Relaxed structures from a DFT study of the reaction BCl2* → BCl* + Cl* (decomposition of an adsorbed fragment; the group's Cl moves to a surface Ge atom that is two bonds from its site, and its B atom bonds to a surface Ge atom that is two bonds from its site) at the two atoms of one dimer (Ge-BCl2 and Ge-Cl) on otherwise clean Ge(001)-2×1

They can include metastable forms and reference structures, such as a clean host or a free molecule. Learned potentials proposed many of the starting structures, and made any amorphous part.

A slab (BCl3Ge112H32), relaxed in r2SCAN+rVV10 with the first 64 atoms held:
148
Lattice="16.001 0 0 0 16.001 0 0 0 25" pbc="T T F"
H 2 0.829 6
H 6 0.829 6
H 10.001 0.829 6
H 14.001 0.829 6
H 2 3.171 6
H 6 3.171 6
H 10.001 3.171 6
H 14.001 3.171 6
H 2 4.829 6
H 6 4.829 6
H 10.001 4.829 6
H 14.001 4.829 6
H 2 7.171 6
H 6 7.171 6
H 10.001 7.171 6
H 14.001 7.171 6
H 2 8.83 6
H 6 8.83 6
H 10.001 8.83 6
H 14.001 8.83 6
H 2 11.172 6
H 6 11.172 6
H 10.001 11.172 6
H 14.001 11.172 6
H 2 12.83 6
H 6 12.83 6
H 10.001 12.83 6
H 14.001 12.83 6
H 2 15.172 6
H 6 15.172 6
H 10.001 15.172 6
H 14.001 15.172 6
Ge 2 2 7
Ge 6 2 7
Ge 10.001 2 7
Ge 14.001 2 7
Ge 2 6 7
Ge 6 6 7
Ge 10.001 6 7
Ge 14.001 6 7
Ge 2 10.001 7
Ge 6 10.001 7
Ge 10.001 10.001 7
Ge 14.001 10.001 7
Ge 2 14.001 7
Ge 6 14.001 7
Ge 10.001 14.001 7
Ge 14.001 14.001 7
Ge 0 2 8.414
Ge 4 2 8.414
Ge 8.001 2 8.414
Ge 12.001 2 8.414
Ge 0 6 8.414
Ge 4 6 8.414
Ge 8.001 6 8.414
Ge 12.001 6 8.414
Ge 0 10.001 8.414
Ge 4 10.001 8.414
Ge 8.001 10.001 8.414
Ge 12.001 10.001 8.414
Ge 0 14.001 8.414
Ge 4 14.001 8.414
Ge 8.001 14.001 8.414
Ge 12.001 14.001 8.414
Ge 4.018 0.001 9.83
Ge 7.943 0.001 9.831
Ge 15.937 0.001 9.826
Ge 4.049 3.994 9.814
Ge 7.993 4.001 9.827
Ge 12.051 4.009 9.842
Ge 15.99 3.997 9.82
Ge 4.005 8.001 9.819
Ge 7.949 7.999 9.816
Ge 12.041 8.001 9.816
Ge 15.946 8.001 9.822
Ge 4.046 12.007 9.812
Ge 7.992 12.001 9.824
Ge 12.055 11.992 9.837
Ge 15.991 12.005 9.818
Ge 12.014 15.998 9.83
Ge 1.968 0.005 11.146
Ge 2.03 4.001 11.15
Ge 9.991 7.98 11.12
Ge 2.027 12.002 11.149
Ge 9.975 0.006 11.158
Ge 10.015 3.997 11.191
Ge 1.969 7.998 11.155
Ge 10.018 11.991 11.181
Ge 5.977 0.014 11.34
Ge 13.971 0.007 11.336
Ge 6.017 3.963 11.296
Ge 14.038 3.987 11.321
Ge 5.975 7.997 11.3
Ge 13.987 7.995 11.335
Ge 6.017 12.037 11.292
Ge 14.039 12.014 11.323
Ge 1.999 2.002 12.542
Ge 1.999 5.998 12.549
Ge 10.074 9.937 12.531
Ge 1.998 10.003 12.541
Ge 1.999 14.004 12.534
Ge 9.976 1.987 12.565
Ge 10.065 6.048 12.558
Ge 10.009 14.001 12.56
Ge 5.957 5.971 12.712
Ge 5.944 10.03 12.706
Ge 6.021 2.003 12.819
Ge 13.982 2 12.803
Ge 14.021 5.978 12.776
Ge 14.042 10.02 12.77
Ge 5.996 14.009 12.793
Ge 14.004 14.006 12.796
Ge 8.044 5.892 14.006
Ge 8.035 10.064 14.002
Ge 0.079 1.874 14.13
Ge 3.919 2.138 14.132
Ge 11.899 2.165 14.149
Ge 11.943 5.828 14.106
Ge 3.933 5.851 14.125
Ge 0.086 6.128 14.145
Ge 0.098 9.866 14.15
Ge 3.923 10.145 14.123
Ge 11.952 10.117 14.085
Ge 3.909 13.881 14.128
Ge 0.09 14.132 14.133
Ge 8.118 1.923 14.15
Ge 11.922 13.903 14.151
Ge 8.075 14.191 14.151
Ge 3.012 0.012 14.917
Ge 10.997 0.033 14.927
Ge 0.988 3.998 14.924
Ge 3.06 7.995 14.875
Ge 0.991 12.003 14.921
Ge 9.068 12.104 14.925
Ge 8.445 7.981 15.153
Ge 8.893 3.967 15.313
Ge 11.841 7.983 15.295
Ge 0.622 0.005 15.745
Ge 3.39 12.01 15.747
Ge 11.445 11.977 15.717
Ge 8.609 0.046 15.759
Ge 3.388 3.997 15.759
Ge 11.433 4.025 15.807
Ge 0.678 7.994 15.753
B 10.07 8.023 16.368
Cl 13.486 8.012 16.771
Cl 7.842 4.11 17.25
Cl 10.046 8.084 18.09

A slab (BCl3Ge112H32), relaxed in r2SCAN+rVV10 with the first 64 atoms held:
148
Lattice="16.001 0 0 0 16.001 0 0 0 25" pbc="T T F"
H 2 0.829 6
H 6 0.829 6
H 10.001 0.829 6
H 14.001 0.829 6
H 2 3.171 6
H 6 3.171 6
H 10.001 3.171 6
H 14.001 3.171 6
H 2 4.829 6
H 6 4.829 6
H 10.001 4.829 6
H 14.001 4.829 6
H 2 7.171 6
H 6 7.171 6
H 10.001 7.171 6
H 14.001 7.171 6
H 2 8.83 6
H 6 8.83 6
H 10.001 8.83 6
H 14.001 8.83 6
H 2 11.172 6
H 6 11.172 6
H 10.001 11.172 6
H 14.001 11.172 6
H 2 12.83 6
H 6 12.83 6
H 10.001 12.83 6
H 14.001 12.83 6
H 2 15.172 6
H 6 15.172 6
H 10.001 15.172 6
H 14.001 15.172 6
Ge 2 2 7
Ge 6 2 7
Ge 10.001 2 7
Ge 14.001 2 7
Ge 2 6 7
Ge 6 6 7
Ge 10.001 6 7
Ge 14.001 6 7
Ge 2 10.001 7
Ge 6 10.001 7
Ge 10.001 10.001 7
Ge 14.001 10.001 7
Ge 2 14.001 7
Ge 6 14.001 7
Ge 10.001 14.001 7
Ge 14.001 14.001 7
Ge 0 2 8.414
Ge 4 2 8.414
Ge 8.001 2 8.414
Ge 12.001 2 8.414
Ge 0 6 8.414
Ge 4 6 8.414
Ge 8.001 6 8.414
Ge 12.001 6 8.414
Ge 0 10.001 8.414
Ge 4 10.001 8.414
Ge 8.001 10.001 8.414
Ge 12.001 10.001 8.414
Ge 0 14.001 8.414
Ge 4 14.001 8.414
Ge 8.001 14.001 8.414
Ge 12.001 14.001 8.414
Ge 15.938 0.002 9.822
Ge 4.065 4.004 9.834
Ge 7.983 4 9.83
Ge 12.039 4.007 9.843
Ge 15.98 4.001 9.829
Ge 4.005 7.993 9.814
Ge 7.952 8 9.82
Ge 12.033 7.987 9.808
Ge 15.952 7.995 9.815
Ge 4.05 12.009 9.812
Ge 7.981 12.003 9.816
Ge 12.068 12.011 9.806
Ge 15.997 12.006 9.816
Ge 4.024 15.997 9.839
Ge 7.941 15.999 9.834
Ge 11.995 15.996 9.838
Ge 1.968 0.002 11.146
Ge 2.028 4.003 11.147
Ge 1.971 8.001 11.147
Ge 9.998 7.962 11.122
Ge 2.031 12.006 11.147
Ge 10.036 12.023 11.111
Ge 10 4.013 11.188
Ge 9.953 15.972 11.19
Ge 13.966 0.012 11.322
Ge 14.018 4.004 11.337
Ge 5.966 7.989 11.298
Ge 13.99 7.979 11.31
Ge 6.01 12.024 11.303
Ge 14.036 12.013 11.303
Ge 6.039 4.006 11.352
Ge 5.987 15.987 11.364
Ge 10.14 9.996 12.405
Ge 1.996 2.002 12.534
Ge 1.991 6.002 12.541
Ge 2.022 10.004 12.531
Ge 1.987 14.005 12.539
Ge 9.986 1.992 12.559
Ge 9.979 6.017 12.594
Ge 9.926 13.957 12.581
Ge 5.952 10.004 12.703
Ge 14.085 10 12.724
Ge 5.999 2.001 12.814
Ge 13.993 2.002 12.801
Ge 5.988 6.027 12.814
Ge 13.987 5.998 12.806
Ge 6.011 13.976 12.843
Ge 14.011 14.009 12.767
Ge 8.153 10.016 13.757
Ge 11.998 9.999 13.995
Ge 0.085 1.879 14.131
Ge 3.903 2.134 14.137
Ge 3.9 5.881 14.139
Ge 11.881 5.884 14.129
Ge 0.077 6.143 14.139
Ge 0.114 9.875 14.121
Ge 3.924 10.14 14.134
Ge 3.898 13.869 14.135
Ge 11.906 13.996 14.074
Ge 0.073 14.142 14.136
Ge 8.086 1.875 14.162
Ge 11.906 2.153 14.152
Ge 8.051 6.156 14.231
Ge 8.089 13.989 14.251
Ge 3.003 0.001 14.92
Ge 0.979 4.012 14.918
Ge 3.012 8.014 14.92
Ge 0.975 12.013 14.91
Ge 10.949 0.053 14.958
Ge 9.021 4.008 14.993
Ge 11.331 8.012 15.229
Ge 11.237 11.944 15.257
Ge 8.851 8.233 15.441
Ge 8.749 11.818 15.435
Ge 0.611 0.01 15.75
Ge 3.37 4.006 15.751
Ge 11.416 4.029 15.77
Ge 0.616 8.014 15.758
Ge 3.361 12.004 15.752
Ge 8.584 15.971 15.786
B 7.948 9.994 16.085
Cl 6.284 9.952 16.692
Cl 12.141 8.048 17.259
Cl 12.113 11.982 17.257
